Relaxed structures from a DFT study of the hcp Ru(0001) / 3.5 B atoms per nm² / hcp Ru(0001) junction

They can include metastable forms and reference structures, such as a clean host or a free molecule. Learned potentials proposed many of the starting structures, and made any amorphous part.

The stack (2 B and 90 Ru atoms), relaxed in r2SCAN under constraints:
92
Lattice="8.1127 0 0 -4.0563 7.0258 0 0 0 33" pbc="T T F"
Ru 0 1.561 6.5
Ru 2.704 1.561 6.5
Ru 5.408 1.561 6.5
Ru -1.352 3.903 6.5
Ru 1.352 3.903 6.5
Ru 4.056 3.903 6.5
Ru -2.704 6.245 6.5
Ru 0 6.245 6.5
Ru 2.704 6.245 6.5
Ru 0 0 8.631
Ru 2.704 0 8.631
Ru 5.408 0 8.631
Ru -1.352 2.342 8.631
Ru 1.352 2.342 8.631
Ru 4.056 2.342 8.631
Ru -2.704 4.684 8.631
Ru 0 4.684 8.631
Ru 2.704 4.684 8.631
Ru -0.003 1.57 10.75
Ru 2.704 1.566 10.751
Ru 5.411 1.57 10.75
Ru -1.352 3.9 10.757
Ru 1.349 3.9 10.756
Ru 4.059 3.9 10.756
Ru -2.704 6.238 10.752
Ru 0 6.238 10.752
Ru 2.704 6.245 10.757
Ru 0.02 0.02 12.857
Ru 2.704 0.011 12.852
Ru 5.388 0.02 12.857
Ru -1.352 2.343 12.915
Ru 1.352 2.324 12.877
Ru 4.056 2.324 12.877
Ru -2.694 4.671 12.908
Ru -0.01 4.671 12.908
Ru 2.704 4.669 12.888
Ru 2.704 6.352 14.937
Ru 1.34 3.799 15.014
Ru 4.068 3.799 15.014
Ru -2.639 6.29 15.017
Ru -0.066 6.29 15.016
Ru 2.704 1.548 15.114
Ru 0.006 1.568 15.092
Ru 5.401 1.568 15.092
Ru -1.352 3.876 15.073
B 1.361 5.453 16.182
B 4.046 5.453 16.182
Ru 6.76 2.333 17.249
Ru 2.704 0.004 17.29
Ru 0.011 0.081 17.349
Ru 5.396 0.081 17.349
Ru 1.345 2.312 17.271
Ru 4.063 2.312 17.271
Ru -2.639 4.616 17.347
Ru -0.066 4.616 17.347
Ru 2.704 4.553 17.426
Ru 2.704 1.537 19.448
Ru -0.001 1.556 19.486
Ru 5.408 1.556 19.486
Ru -1.353 3.869 19.511
Ru 1.331 3.86 19.506
Ru 4.076 3.86 19.506
Ru -2.695 6.235 19.455
Ru -0.011 6.235 19.455
Ru 2.704 6.237 19.475
Ru 1.354 2.311 21.613
Ru 4.053 2.311 21.613
Ru 6.76 2.314 21.612
Ru -0.001 4.668 21.611
Ru 2.704 4.661 21.606
Ru 5.408 4.668 21.611
Ru -1.353 7.006 21.606
Ru 1.349 7.005 21.607
Ru 4.058 7.005 21.607
Ru -0.001 1.538 23.732
Ru 2.703 1.538 23.732
Ru 5.408 1.538 23.732
Ru -1.353 3.88 23.732
Ru 1.351 3.88 23.732
Ru 4.056 3.88 23.732
Ru -2.705 6.222 23.732
Ru -0.001 6.222 23.732
Ru 2.703 6.222 23.732
Ru 1.351 2.319 25.863
Ru 4.056 2.319 25.863
Ru 6.76 2.319 25.863
Ru -0.001 4.661 25.863
Ru 2.703 4.661 25.863
Ru 5.408 4.661 25.863
Ru -1.353 7.003 25.863
Ru 1.351 7.003 25.863
Ru 4.056 7.003 25.863

The stack (2 B and 90 Ru atoms), relaxed in r2SCAN under constraints:
92
Lattice="8.1127 0 0 -4.0563 7.0258 0 0 0 33" pbc="T T F"
Ru 0 1.561 6.5
Ru 2.704 1.561 6.5
Ru 5.408 1.561 6.5
Ru -1.352 3.903 6.5
Ru 1.352 3.903 6.5
Ru 4.056 3.903 6.5
Ru -2.704 6.245 6.5
Ru 0 6.245 6.5
Ru 2.704 6.245 6.5
Ru 0 0 8.631
Ru 2.704 0 8.631
Ru 5.408 0 8.631
Ru -1.352 2.342 8.631
Ru 1.352 2.342 8.631
Ru 4.056 2.342 8.631
Ru -2.704 4.684 8.631
Ru 0 4.684 8.631
Ru 2.704 4.684 8.631
Ru -0.001 1.562 10.753
Ru 2.705 1.562 10.753
Ru 5.408 1.565 10.756
Ru -1.355 3.902 10.755
Ru 1.352 3.9 10.755
Ru 4.059 3.902 10.755
Ru -2.704 6.245 10.752
Ru -0.004 6.247 10.755
Ru 2.708 6.247 10.755
Ru 0.017 0.009 12.884
Ru 2.687 0.009 12.884
Ru -1.344 2.336 12.902
Ru 1.352 2.322 12.885
Ru 4.048 2.336 12.902
Ru -2.704 4.695 12.903
Ru 0.003 4.685 12.866
Ru 2.701 4.685 12.866
Ru 1.352 7.023 12.868
Ru 5.408 1.491 15.005
Ru 1.352 3.809 15.017
Ru -1.291 3.937 15.001
Ru 3.995 3.937 15.001
Ru -0.084 6.291 15.015
Ru 2.787 6.291 15.015
Ru 0.018 1.549 15.089
Ru 2.685 1.549 15.089
Ru -2.705 6.266 15.092
B 5.408 3.123 16.192
B 1.352 5.465 16.172
Ru 0.018 0.014 17.274
Ru 2.685 0.014 17.274
Ru -1.269 2.297 17.349
Ru 1.352 2.322 17.272
Ru 3.973 2.297 17.348
Ru -2.705 4.78 17.347
Ru 5.408 0.072 17.358
Ru -0.061 4.652 17.362
Ru 2.765 4.652 17.362
Ru 0.017 1.553 19.48
Ru 2.687 1.553 19.48
Ru 5.408 1.566 19.496
Ru -1.356 3.903 19.497
Ru 1.352 3.894 19.46
Ru 4.059 3.903 19.497
Ru -2.705 6.266 19.478
Ru -0.009 6.252 19.462
Ru 2.712 6.252 19.462
Ru 2.704 0.001 21.611
Ru 8.111 0.001 21.611
Ru -1.349 2.341 21.609
Ru 1.352 2.344 21.612
Ru 4.052 2.341 21.609
Ru -2.705 4.689 21.609
Ru 0.002 4.687 21.608
Ru 2.701 4.687 21.608
Ru 1.352 7.024 21.608
Ru -0.001 1.563 23.733
Ru 2.704 1.563 23.733
Ru 5.408 1.563 23.733
Ru -1.353 3.905 23.733
Ru 1.351 3.905 23.733
Ru 4.056 3.905 23.733
Ru -2.705 6.247 23.733
Ru -0.001 6.247 23.733
Ru 2.704 6.247 23.733
Ru -0.001 0.001 25.864
Ru 2.704 0.001 25.864
Ru 5.408 0.001 25.864
Ru -1.353 2.343 25.864
Ru 1.351 2.343 25.864
Ru 4.056 2.343 25.864
Ru -2.705 4.685 25.864
Ru -0.001 4.685 25.864
Ru 2.704 4.685 25.864

The stack (2 B and 89 Ru atoms), relaxed in r2SCAN under constraints:
91
Lattice="8.1127 0 0 -4.0563 7.0258 0 0 0 33" pbc="T T F"
Ru 0 1.561 6.5
Ru 2.704 1.561 6.5
Ru 5.408 1.561 6.5
Ru -1.352 3.903 6.5
Ru 1.352 3.903 6.5
Ru 4.056 3.903 6.5
Ru -2.704 6.245 6.5
Ru 0 6.245 6.5
Ru 2.704 6.245 6.5
Ru 0 0 8.631
Ru 2.704 0 8.631
Ru 5.408 0 8.631
Ru -1.352 2.342 8.631
Ru 1.352 2.342 8.631
Ru 4.056 2.342 8.631
Ru -2.704 4.684 8.631
Ru 0 4.684 8.631
Ru 2.704 4.684 8.631
Ru 5.427 1.549 10.724
Ru -1.345 3.895 10.732
Ru 1.344 3.908 10.743
Ru 0.009 6.242 10.732
Ru -2.723 6.256 10.717
Ru 0.006 1.566 10.768
Ru 2.704 1.572 10.757
Ru 4.045 3.896 10.757
Ru 2.703 6.237 10.766
Ru 4.077 2.328 12.83
Ru -2.71 4.717 12.836
Ru -1.382 7.017 12.837
Ru 5.39 0.006 12.894
Ru 8.086 0.015 12.901
Ru 6.744 2.356 12.896
Ru -0.053 4.713 12.906
Ru 1.372 2.365 12.976
Ru 2.694 4.656 12.972
B 2.192 1.105 14.568
B 4.194 4.6 14.562
Ru 5.434 1.541 15.052
Ru -0.064 1.574 15.072
Ru -1.463 3.932 15.058
Ru 1.076 4.06 15.083
Ru -2.769 6.289 15.082
Ru -0.079 6.32 15.058
Ru 2.662 6.291 15.073
Ru 3.198 2.855 15.171
Ru 5.357 0.024 17.199
Ru 8.06 0.032 17.209
Ru 2.643 0.077 17.209
Ru 1.329 2.393 17.182
Ru 6.712 2.374 17.198
Ru -0.105 4.743 17.216
Ru 2.646 4.68 17.184
Ru 5.309 4.699 17.206
Ru 4.057 2.339 17.345
Ru -0.04 1.592 19.337
Ru -1.408 3.931 19.332
Ru 1.292 3.936 19.318
Ru -2.748 6.269 19.324
Ru -0.054 6.276 19.334
Ru 2.657 6.261 19.337
Ru 2.657 1.583 19.352
Ru 5.403 1.563 19.396
Ru 4.012 3.93 19.352
Ru 2.652 0.025 21.492
Ru 5.36 0.016 21.487
Ru 8.068 0.025 21.47
Ru 1.304 2.374 21.477
Ru 4.014 2.365 21.491
Ru 6.722 2.374 21.487
Ru -0.049 4.711 21.494
Ru 2.652 4.707 21.477
Ru 5.36 4.715 21.491
Ru -0.047 1.587 23.606
Ru 2.658 1.587 23.606
Ru 5.362 1.587 23.606
Ru -1.399 3.929 23.606
Ru 1.305 3.929 23.606
Ru 4.01 3.929 23.606
Ru -2.751 6.271 23.606
Ru -0.047 6.271 23.606
Ru 2.657 6.271 23.606
Ru 2.658 0.025 25.737
Ru 5.362 0.025 25.737
Ru 8.066 0.025 25.737
Ru 1.305 2.367 25.737
Ru 4.01 2.367 25.737
Ru 6.714 2.367 25.737
Ru -0.047 4.709 25.737
Ru 2.658 4.709 25.737
Ru 5.362 4.709 25.737

The stack (2 B and 88 Ru atoms), relaxed in r2SCAN under constraints:
90
Lattice="8.1127 0 0 -4.0563 7.0258 0 0 0 33" pbc="T T F"
Ru 0 1.561 6.5
Ru 2.704 1.561 6.5
Ru 5.408 1.561 6.5
Ru -1.352 3.903 6.5
Ru 1.352 3.903 6.5
Ru 4.056 3.903 6.5
Ru -2.704 6.245 6.5
Ru 0 6.245 6.5
Ru 2.704 6.245 6.5
Ru 0 0 8.631
Ru 2.704 0 8.631
Ru 5.408 0 8.631
Ru -1.352 2.342 8.631
Ru 1.352 2.342 8.631
Ru 4.056 2.342 8.631
Ru -2.704 4.684 8.631
Ru 0 4.684 8.631
Ru 2.704 4.684 8.631
Ru 1.353 3.9 10.739
Ru -2.706 6.246 10.745
Ru -0.001 6.248 10.744
Ru 2.708 6.247 10.745
Ru 0.003 1.556 10.761
Ru 2.703 1.559 10.759
Ru 5.409 1.559 10.769
Ru -1.354 3.902 10.756
Ru 4.059 3.905 10.756
Ru -1.342 2.332 12.888
Ru 1.351 2.338 12.892
Ru 4.05 2.344 12.889
Ru -2.703 4.7 12.897
Ru 0.005 4.687 12.88
Ru 2.702 4.693 12.89
Ru -4.051 7.017 12.921
Ru -1.358 7.025 12.898
Ru 1.353 7.013 12.892
Ru 2.698 1.533 15.015
Ru 5.394 1.564 14.985
Ru -1.346 3.884 14.981
Ru 1.352 3.91 14.987
Ru 4.054 3.911 14.995
Ru -2.678 6.275 15.048
Ru -0.047 6.254 15.024
Ru 0.006 1.505 15.066
Ru 2.729 6.268 15.065
Ru 5.295 0.041 17.108
Ru 1.385 2.359 17.102
Ru 4.057 2.364 17.102
Ru 6.722 2.353 17.101
Ru 0.015 4.628 17.098
Ru 2.687 4.658 17.105
Ru 5.416 4.663 17.097
B 7.397 0.223 17.175
B -1.247 6.397 17.343
Ru 0 1.502 19.149
Ru 2.702 1.523 19.192
Ru 5.397 1.56 19.236
Ru -1.346 3.877 19.24
Ru 1.355 3.9 19.232
Ru 4.056 3.907 19.228
Ru -0.021 6.227 19.213
Ru -2.679 6.259 19.154
Ru 2.718 6.254 19.167
Ru 1.355 2.32 21.338
Ru 4.054 2.327 21.336
Ru 6.77 2.32 21.343
Ru -2.702 4.683 21.343
Ru 2.707 4.676 21.348
Ru -1.355 7.014 21.325
Ru 4.064 7.01 21.314
Ru 0.005 4.664 21.36
Ru 1.361 7.009 21.358
Ru 0.004 1.546 23.456
Ru 2.708 1.546 23.456
Ru 5.412 1.546 23.456
Ru -1.348 3.888 23.456
Ru 1.356 3.888 23.456
Ru 4.06 3.888 23.456
Ru -2.7 6.23 23.456
Ru 0.004 6.23 23.456
Ru 2.708 6.23 23.456
Ru 1.356 2.326 25.587
Ru 4.06 2.326 25.587
Ru 6.764 2.326 25.587
Ru 0.004 4.668 25.587
Ru 2.708 4.668 25.587
Ru 5.412 4.668 25.587
Ru -1.348 7.01 25.587
Ru 1.356 7.01 25.587
Ru 4.06 7.01 25.587

One of the parted halves (1 B and 45 Ru atoms), relaxed in r2SCAN with the first 18 atoms held:
46
Lattice="8.1127 0 0 -4.0563 7.0258 0 0 0 33" pbc="T T F"
Ru 0 1.561 6.5
Ru 2.704 1.561 6.5
Ru 5.408 1.561 6.5
Ru -1.352 3.903 6.5
Ru 1.352 3.903 6.5
Ru 4.056 3.903 6.5
Ru -2.704 6.245 6.5
Ru 0 6.245 6.5
Ru 2.704 6.245 6.5
Ru 0 0 8.631
Ru 2.704 0 8.631
Ru 5.408 0 8.631
Ru -1.352 2.342 8.631
Ru 1.352 2.342 8.631
Ru 4.056 2.342 8.631
Ru -2.704 4.684 8.631
Ru 0 4.684 8.631
Ru 2.704 4.684 8.631
Ru 2.704 1.561 10.744
Ru -2.706 6.242 10.744
Ru 0.001 6.242 10.744
Ru 0.002 1.558 10.765
Ru 5.407 1.558 10.765
Ru -1.352 3.904 10.764
Ru 1.349 3.9 10.766
Ru 4.059 3.9 10.766
Ru 2.704 6.245 10.767
Ru 2.704 0.001 12.916
Ru -1.352 2.341 12.904
Ru 1.36 2.335 12.904
Ru 4.049 2.335 12.904
Ru -2.703 4.693 12.904
Ru -0.001 4.693 12.904
Ru 2.704 4.683 12.913
Ru -4.047 7.022 12.903
Ru 1.343 7.022 12.903
Ru 2.704 1.522 14.961
Ru 0.005 1.556 14.96
Ru 5.403 1.556 14.96
Ru -1.352 3.905 14.961
Ru 1.273 3.856 15.013
Ru 4.135 3.857 15.013
Ru -2.671 6.263 14.959
Ru -0.034 6.263 14.959
Ru 2.704 6.332 15.012
B 2.704 4.682 16.148

One of the parted halves (1 B and 45 Ru atoms), relaxed in r2SCAN with the first 18 atoms held:
46
Lattice="8.1127 0 0 -4.0563 7.0258 0 0 0 33" pbc="T T F"
Ru -0.001 0.002 23.773
Ru 2.703 0.002 23.773
Ru 5.407 0.002 23.773
Ru -1.354 2.344 23.773
Ru 1.351 2.344 23.773
Ru 4.055 2.344 23.773
Ru -2.706 4.686 23.773
Ru -0.001 4.686 23.773
Ru 2.703 4.686 23.773
Ru 1.351 0.783 25.904
Ru 4.055 0.783 25.904
Ru 6.759 0.783 25.904
Ru -0.001 3.125 25.904
Ru 2.703 3.125 25.904
Ru 5.407 3.125 25.904
Ru -1.353 5.467 25.904
Ru 1.351 5.467 25.904
Ru 4.055 5.467 25.904
B -2.705 4.689 16.259
Ru 1.351 0.823 17.444
Ru 4.05 0.789 17.444
Ru 6.766 0.788 17.444
Ru 5.408 3.037 17.393
Ru 0.033 3.107 17.445
Ru 2.669 3.107 17.446
Ru -1.274 5.515 17.391
Ru 1.351 5.465 17.443
Ru 3.976 5.515 17.392
Ru 0.007 0.009 19.5
Ru 2.695 0.009 19.5
Ru 5.407 0.003 19.5
Ru -1.344 2.348 19.501
Ru 1.351 2.343 19.488
Ru 4.046 2.348 19.501
Ru -2.705 4.687 19.492
Ru 0 4.678 19.5
Ru 2.702 4.677 19.5
Ru 4.053 0.786 21.639
Ru 6.761 0.786 21.639
Ru 5.407 3.125 21.638
Ru -1.35 5.47 21.638
Ru 1.351 5.466 21.64
Ru 4.052 5.471 21.638
Ru 1.351 0.784 21.661
Ru -0.003 3.129 21.66
Ru 2.704 3.128 21.66

One of the parted halves (2 B and 45 Ru atoms), relaxed in r2SCAN with the first 18 atoms held:
47
Lattice="8.1127 0 0 -4.0563 7.0258 0 0 0 33" pbc="T T F"
Ru -0.001 0.002 23.773
Ru 2.703 0.002 23.773
Ru 5.407 0.002 23.773
Ru -1.354 2.344 23.773
Ru 1.351 2.344 23.773
Ru 4.055 2.344 23.773
Ru -2.706 4.686 23.773
Ru -0.001 4.686 23.773
Ru 2.703 4.686 23.773
Ru 1.351 0.783 25.904
Ru 4.055 0.783 25.904
Ru 6.759 0.783 25.904
Ru -0.001 3.125 25.904
Ru 2.703 3.125 25.904
Ru 5.407 3.125 25.904
Ru -1.353 5.467 25.904
Ru 1.351 5.467 25.904
Ru 4.055 5.467 25.904
B 2.703 0.003 16.231
B -1.352 2.344 16.255
Ru 6.759 0.688 17.39
Ru 1.3 0.811 17.395
Ru 4.106 0.811 17.395
Ru 0.082 3.174 17.39
Ru 2.703 3.163 17.447
Ru 5.324 3.174 17.39
Ru -1.353 5.409 17.393
Ru 1.384 5.449 17.45
Ru 4.022 5.449 17.449
Ru 2.703 0.002 19.449
Ru -1.353 2.344 19.512
Ru 1.358 2.345 19.507
Ru 4.047 2.345 19.508
Ru 0.003 4.692 19.508
Ru 2.703 4.684 19.495
Ru 5.403 4.692 19.508
Ru 1.348 7.02 19.51
Ru 4.058 7.02 19.51
Ru 6.759 0.778 21.636
Ru 0.004 3.129 21.636
Ru 5.401 3.129 21.636
Ru 1.349 0.786 21.654
Ru 4.056 0.785 21.654
Ru 2.703 3.118 21.659
Ru -1.353 5.467 21.653
Ru 1.345 5.471 21.659
Ru 4.061 5.471 21.658

One of the parted halves (2 B and 45 Ru atoms), relaxed in r2SCAN with the first 18 atoms held:
47
Lattice="8.1127 0 0 -4.0563 7.0258 0 0 0 33" pbc="T T F"
Ru 0 1.561 6.5
Ru 2.704 1.561 6.5
Ru 5.408 1.561 6.5
Ru -1.352 3.903 6.5
Ru 1.352 3.903 6.5
Ru 4.056 3.903 6.5
Ru -2.704 6.245 6.5
Ru 0 6.245 6.5
Ru 2.704 6.245 6.5
Ru 0 0 8.631
Ru 2.704 0 8.631
Ru 5.408 0 8.631
Ru -1.352 2.342 8.631
Ru 1.352 2.342 8.631
Ru 4.056 2.342 8.631
Ru -2.704 4.684 8.631
Ru 0 4.684 8.631
Ru 2.704 4.684 8.631
Ru 2.704 1.567 10.745
Ru 1.351 3.9 10.75
Ru -2.711 6.24 10.745
Ru 0.006 6.24 10.745
Ru 0.006 1.557 10.768
Ru 5.403 1.557 10.768
Ru -1.352 3.908 10.768
Ru 4.058 3.9 10.75
Ru 2.704 6.244 10.751
Ru 2.704 0.001 12.908
Ru -1.352 2.341 12.891
Ru 1.36 2.34 12.897
Ru 4.049 2.34 12.897
Ru -2.707 4.691 12.894
Ru 0.003 4.691 12.894
Ru -4.052 7.019 12.896
Ru 1.348 7.019 12.896
Ru 2.704 4.683 12.956
Ru 0.084 1.511 15.014
Ru 2.704 1.522 14.956
Ru 5.325 1.511 15.014
Ru 1.302 3.873 15.009
Ru 4.107 3.873 15.009
Ru -1.352 3.998 15.014
Ru -2.671 6.262 14.954
Ru -0.033 6.262 14.954
Ru 2.704 6.302 15.011
B -1.352 2.341 16.148
B 2.704 4.681 16.174

One of the parted halves (1 B and 45 Ru atoms), relaxed in r2SCAN with the first 18 atoms held:
46
Lattice="8.1127 0 0 -4.0563 7.0258 0 0 0 33" pbc="T T F"
Ru -0.001 0.002 23.773
Ru 2.703 0.002 23.773
Ru 5.407 0.002 23.773
Ru -1.354 2.344 23.773
Ru 1.351 2.344 23.773
Ru 4.055 2.344 23.773
Ru -2.706 4.686 23.773
Ru -0.001 4.686 23.773
Ru 2.703 4.686 23.773
Ru 1.351 0.783 25.904
Ru 4.055 0.783 25.904
Ru 6.759 0.783 25.904
Ru -0.001 3.125 25.904
Ru 2.703 3.125 25.904
Ru 5.407 3.125 25.904
Ru -1.353 5.467 25.904
Ru 1.351 5.467 25.904
Ru 4.055 5.467 25.904
B -1.352 2.347 16.258
Ru 6.76 0.694 17.392
Ru 1.385 0.765 17.445
Ru 4.022 0.765 17.445
Ru 2.704 3.123 17.443
Ru 0.08 3.173 17.391
Ru 5.327 3.172 17.391
Ru -1.353 5.506 17.444
Ru 1.345 5.472 17.444
Ru 4.061 5.472 17.444
Ru 0.008 0.006 19.501
Ru 2.703 0.001 19.488
Ru 5.399 0.006 19.501
Ru -1.353 2.345 19.493
Ru 1.352 2.335 19.5
Ru 4.054 2.336 19.5
Ru -2.698 4.693 19.5
Ru -0.009 4.693 19.5
Ru 2.703 4.687 19.499
Ru 6.759 0.783 21.638
Ru 0.002 3.129 21.638
Ru 2.703 3.124 21.639
Ru 5.404 3.128 21.638
Ru 1.349 5.469 21.639
Ru 4.057 5.469 21.639
Ru 1.35 0.786 21.66
Ru 4.056 0.786 21.66
Ru -1.353 5.468 21.661

One of the parted halves (2 B and 45 Ru atoms), relaxed in r2SCAN with the first 18 atoms held:
47
Lattice="8.1127 0 0 -4.0563 7.0258 0 0 0 33" pbc="T T F"
Ru -0.001 0.002 23.773
Ru 2.703 0.002 23.773
Ru 5.407 0.002 23.773
Ru -1.354 2.344 23.773
Ru 1.351 2.344 23.773
Ru 4.055 2.344 23.773
Ru -2.706 4.686 23.773
Ru -0.001 4.686 23.773
Ru 2.703 4.686 23.773
Ru 1.351 0.783 25.904
Ru 4.055 0.783 25.904
Ru 6.759 0.783 25.904
Ru -0.001 3.125 25.904
Ru 2.703 3.125 25.904
Ru 5.407 3.125 25.904
Ru -1.353 5.467 25.904
Ru 1.351 5.467 25.904
Ru 4.055 5.467 25.904
B -1.353 2.346 16.231
B 2.703 4.687 16.257
Ru 6.76 0.726 17.393
Ru 4.022 0.766 17.45
Ru 2.703 3.029 17.39
Ru 0.05 3.155 17.395
Ru 5.356 3.155 17.395
Ru -1.353 5.506 17.448
Ru 1.266 5.518 17.39
Ru 4.139 5.517 17.39
Ru 1.384 0.766 17.45
Ru -1.354 2.345 19.449
Ru 0.003 0.009 19.508
Ru 2.703 0.002 19.496
Ru 5.403 0.009 19.507
Ru 1.348 2.337 19.51
Ru 4.058 2.338 19.51
Ru -2.698 4.688 19.508
Ru -0.008 4.688 19.507
Ru 2.703 4.687 19.514
Ru 2.703 3.12 21.636
Ru 1.345 5.471 21.636
Ru 4.061 5.471 21.636
Ru 1.345 0.788 21.659
Ru 4.061 0.787 21.658
Ru 6.759 0.784 21.653
Ru 0 3.128 21.654
Ru 5.406 3.128 21.654
Ru -1.353 5.461 21.659

One of the parted halves (2 B and 45 Ru atoms), relaxed in r2SCAN with the first 18 atoms held:
47
Lattice="8.1127 0 0 -4.0563 7.0258 0 0 0 33" pbc="T T F"
Ru 0 1.561 6.5
Ru 2.704 1.561 6.5
Ru 5.408 1.561 6.5
Ru -1.352 3.903 6.5
Ru 1.352 3.903 6.5
Ru 4.056 3.903 6.5
Ru -2.704 6.245 6.5
Ru 0 6.245 6.5
Ru 2.704 6.245 6.5
Ru 0 0 8.631
Ru 2.704 0 8.631
Ru 5.408 0 8.631
Ru -1.352 2.342 8.631
Ru 1.352 2.342 8.631
Ru 4.056 2.342 8.631
Ru -2.704 4.684 8.631
Ru 0 4.684 8.631
Ru 2.704 4.684 8.631
Ru 0.007 1.556 10.745
Ru 5.402 1.556 10.745
Ru -1.352 3.909 10.745
Ru -2.705 6.242 10.75
Ru 2.704 1.56 10.751
Ru 1.347 3.899 10.768
Ru 4.062 3.899 10.768
Ru 0.001 6.242 10.75
Ru 2.704 6.25 10.768
Ru 0.004 0.007 12.894
Ru 5.406 0.007 12.894
Ru -1.352 2.342 12.908
Ru 1.348 2.334 12.896
Ru 4.061 2.334 12.896
Ru -2.696 4.681 12.896
Ru -0.007 4.681 12.896
Ru 2.705 4.683 12.891
Ru -1.352 7.025 12.955
Ru -0.033 1.578 14.954
Ru 2.705 1.617 15.011
Ru 5.442 1.578 14.954
Ru -1.351 3.863 14.956
Ru 1.269 3.853 15.014
Ru 4.14 3.853 15.014
Ru -2.754 6.215 15.009
Ru 0.051 6.214 15.009
Ru 2.705 6.339 15.013
B 2.705 4.682 16.149
B -1.351 7.023 16.174
